Relaxed structures: La2Rh3Hg

In La2Rh3Hg, a fraction x of the Rh atoms was replaced by Ir. Every composition used one cell of 6 atoms with 3 of these sites, and the atoms and the lattice relaxed.

La2Rh3Hg (R-3m), relaxed in HSE12s:
{"group": "R-3m", "cell": {"a": 5.752, "c": 12.635}, "sites": [["Hg", "3a", 0, 0, 0], ["La", "6c", 0, 0, 0.3664], ["Rh", "9d", 0, 0.5, 0.5]]}

La2IrRh2Hg (C2/m), relaxed in PBEsol:
{"group": "C2/m", "cell": {"a": 9.213, "b": 5.592, "c": 5.426, "beta": 123.06}, "sites": [["Hg", "2a", 0, 0, 0], ["Ir", "2c", 0, 0, 0.5], ["La", "4i", 0.1247, 0.5, 0.3762], ["Rh", "4e", 0.25, 0.25, 0]]}

La2IrRh2Hg (C2/m), relaxed in HSE06:
{"group": "C2/m", "cell": {"a": 9.177, "b": 5.678, "c": 5.435, "beta": 122.03}, "sites": [["Hg", "2a", 0, 0, 0], ["Ir", "2c", 0, 0, 0.5], ["La", "4i", 0.1285, 0.5, 0.3729], ["Rh", "4e", 0.25, 0.25, 0]]}

La2IrRh2Hg (C2/m), relaxed in HSE12s:
{"group": "C2/m", "cell": {"a": 9.153, "b": 5.684, "c": 5.424, "beta": 121.77}, "sites": [["Hg", "2a", 0, 0, 0], ["Ir", "2c", 0, 0, 0.5], ["La", "4i", 0.1293, 0.5, 0.3724], ["Rh", "4e", 0.25, 0.25, 0]]}

La2Ir2RhHg (C2/m), relaxed in PBEsol:
{"group": "C2/m", "cell": {"a": 9.323, "b": 5.568, "c": 5.399, "beta": 123.07}, "sites": [["Hg", "2a", 0, 0, 0], ["Ir", "4e", 0.25, 0.25, 0], ["La", "4i", 0.123, 0.5, 0.3759], ["Rh", "2c", 0, 0, 0.5]]}

La2Ir2RhHg (C2/m), relaxed in HSE06:
{"group": "C2/m", "cell": {"a": 9.299, "b": 5.636, "c": 5.42, "beta": 122.38}, "sites": [["Hg", "2a", 0, 0, 0], ["Ir", "4e", 0.25, 0.25, 0], ["La", "4i", 0.1248, 0.5, 0.373], ["Rh", "2c", 0, 0, 0.5]]}

La2Ir2RhHg (C2/m), relaxed in HSE12s:
{"group": "C2/m", "cell": {"a": 9.282, "b": 5.638, "c": 5.414, "beta": 122.29}, "sites": [["Hg", "2a", 0, 0, 0], ["Ir", "4e", 0.25, 0.25, 0], ["La", "4i", 0.1251, 0.5, 0.3726], ["Rh", "2c", 0, 0, 0.5]]}

La2Ir3Hg (R-3m), relaxed in PBEsol:
{"group": "R-3m", "cell": {"a": 5.57, "c": 13.148}, "sites": [["Hg", "3a", 0, 0, 0], ["Ir", "9d", 0, 0.5, 0.5], ["La", "6c", 0, 0, 0.3775]]}

La2Ir3Hg (R-3m), relaxed in HSE06:
{"group": "R-3m", "cell": {"a": 5.63, "c": 13.116}, "sites": [["Hg", "3a", 0, 0, 0], ["Ir", "9d", 0, 0.5, 0.5], ["La", "6c", 0, 0, 0.3759]]}

La2Ir3Hg (R-3m), relaxed in HSE12s:
{"group": "R-3m", "cell": {"a": 5.629, "c": 13.098}, "sites": [["Hg", "3a", 0, 0, 0], ["Ir", "9d", 0, 0.5, 0.5], ["La", "6c", 0, 0, 0.3757]]}
